Relaxed structures: P63/mmc Ru(10-11) on P42/nmc HfO2(001)

3 cells of Ru(10-11) on 3 of HfO2(001), with [2-1-1-3] along [110]; the film is strained by +1.1% and −4.3% in the plane and +1.5% along its normal. The learned potential PET-MAD placed the film on the substrate, for up to three pairs of terminations. DFT then relaxed up to 6 Å on each side of the interface, with the rest of the substrate held and the rest of the film rigid, and the same atoms of each slab alone.

The interface (Hf21O42Ru36), relaxed in r2SCAN+rVV10:
99
Lattice="3.5642 3.5642 0 -7.1284 3.5642 0 0 0 43.2" pbc="T T F"
O -5.373 3.572 6.704
O -1.809 3.572 6.704
O 1.755 3.572 6.704
Hf -1.805 1.789 7.648
Hf 1.76 1.789 7.648
Hf -1.805 5.354 7.648
O -0.021 1.791 8.581
O -3.586 5.355 8.581
O -0.022 5.355 8.581
O -5.367 3.571 9.313
O -1.803 3.571 9.313
O 1.761 3.571 9.313
Hf -3.588 3.565 10.286
Hf -0.024 3.565 10.286
Hf 3.541 3.565 10.286
O -0.004 1.783 11.284
O -3.569 5.347 11.284
O -0.004 5.347 11.284
O -5.345 3.564 11.882
O -1.78 3.564 11.882
O 1.784 3.564 11.882
Hf -1.782 1.782 12.896
Hf 1.782 1.782 12.896
Hf -1.782 5.346 12.896
O -3.564 1.782 13.934
O 0 1.782 13.934
O -3.564 5.346 13.934
O -5.346 3.564 14.434
O -1.782 3.564 14.434
O 1.782 3.564 14.434
Hf 0 0 15.472
Hf -3.564 3.564 15.472
Hf 0 3.564 15.472
O -3.564 1.782 16.51
O 0 1.782 16.51
O -3.564 5.346 16.51
O -5.346 3.564 17.01
O -1.782 3.564 17.01
O 1.782 3.564 17.01
Hf -1.782 1.782 18.048
Hf 1.782 1.782 18.048
Hf -1.782 5.346 18.048
O -0.007 5.284 19.036
O 0.012 1.799 19.081
O -3.565 5.286 19.077
O -5.379 3.556 19.647
O 1.807 3.577 19.62
O -1.817 3.486 19.655
Hf 0.011 3.604 20.586
Hf -0.004 0.086 20.685
Hf -3.582 3.588 20.668
O -0.406 5.326 21.513
O -0.074 1.882 21.669
O -3.682 5.398 21.661
O 1.743 3.674 22.267
O -2.122 3.503 22.372
O -5.527 3.643 22.352
Hf 1.775 1.875 23.246
Hf -1.886 5.357 23.19
Hf -1.731 1.808 23.359
O -0.091 5.23 23.988
O 0.067 2.139 24.184
O -3.642 5.174 24.302
Ru -0.562 5.245 25.95
Ru -2.969 6.479 25.852
Ru 1.795 4.109 26.031
Ru 0.462 1.907 26.204
Ru -4.276 4.258 26.217
Ru -1.892 3.074 26.305
Ru -2.316 4.981 27.946
Ru 2.425 2.551 27.966
Ru 0.068 3.761 27.958
Ru -3.615 2.744 28.25
Ru -1.202 1.533 28.299
Ru -5.965 3.923 28.255
Ru 0.7 2.192 30.043
Ru -1.679 3.393 30.033
Ru -4.06 4.58 30.051
Ru 2.971 3.547 30.365
Ru 0.593 4.736 30.364
Ru -1.782 5.922 30.355
Ru -1.038 1.832 32.1
Ru -3.414 3.02 32.1
Ru -5.791 4.208 32.1
Ru 1.236 3.175 32.43
Ru -1.14 4.363 32.43
Ru -3.516 5.551 32.43
Ru -0.387 0.28 34.204
Ru -2.764 1.468 34.204
Ru -5.14 2.656 34.204
Ru -0.503 2.807 34.498
Ru -2.879 3.995 34.498
Ru -5.255 5.184 34.498
Ru 1.481 3.506 36.22
Ru -0.895 4.694 36.22
Ru -3.271 5.882 36.22
Ru 0.156 1.287 36.487
Ru -2.221 2.475 36.487
Ru -4.597 3.663 36.487

The strained slab of P63/mmc Ru(10-11) alone (Ru36), relaxed in r2SCAN+rVV10:
36
Lattice="3.5642 3.5642 0 -7.1284 3.5642 0 0 0 24" pbc="T T F"
Ru 1.833 4.189 6.747
Ru -0.543 5.377 6.747
Ru -2.919 6.565 6.747
Ru 0.497 1.971 7.023
Ru -1.879 3.159 7.023
Ru -4.255 4.348 7.023
Ru 2.487 2.643 8.733
Ru 0.111 3.831 8.733
Ru -2.266 5.019 8.733
Ru -1.202 1.606 9.021
Ru -3.578 2.794 9.021
Ru -5.954 3.982 9.021
Ru 0.732 2.275 10.806
Ru -1.644 3.463 10.806
Ru -4.02 4.651 10.806
Ru 3.01 3.622 11.133
Ru 0.634 4.809 11.133
Ru -1.743 5.998 11.133
Ru -0.992 1.909 12.866
Ru -3.368 3.097 12.866
Ru -5.745 4.285 12.866
Ru 1.282 3.251 13.195
Ru -1.094 4.439 13.195
Ru -3.47 5.628 13.195
Ru -0.342 0.357 14.97
Ru -2.718 1.545 14.97
Ru -5.094 2.733 14.97
Ru -0.457 2.884 15.264
Ru -2.833 4.072 15.264
Ru -5.209 5.26 15.264
Ru 1.527 3.582 16.986
Ru -0.849 4.77 16.986
Ru -3.225 5.958 16.986
Ru 0.202 1.364 17.253
Ru -2.175 2.552 17.253
Ru -4.551 3.74 17.253
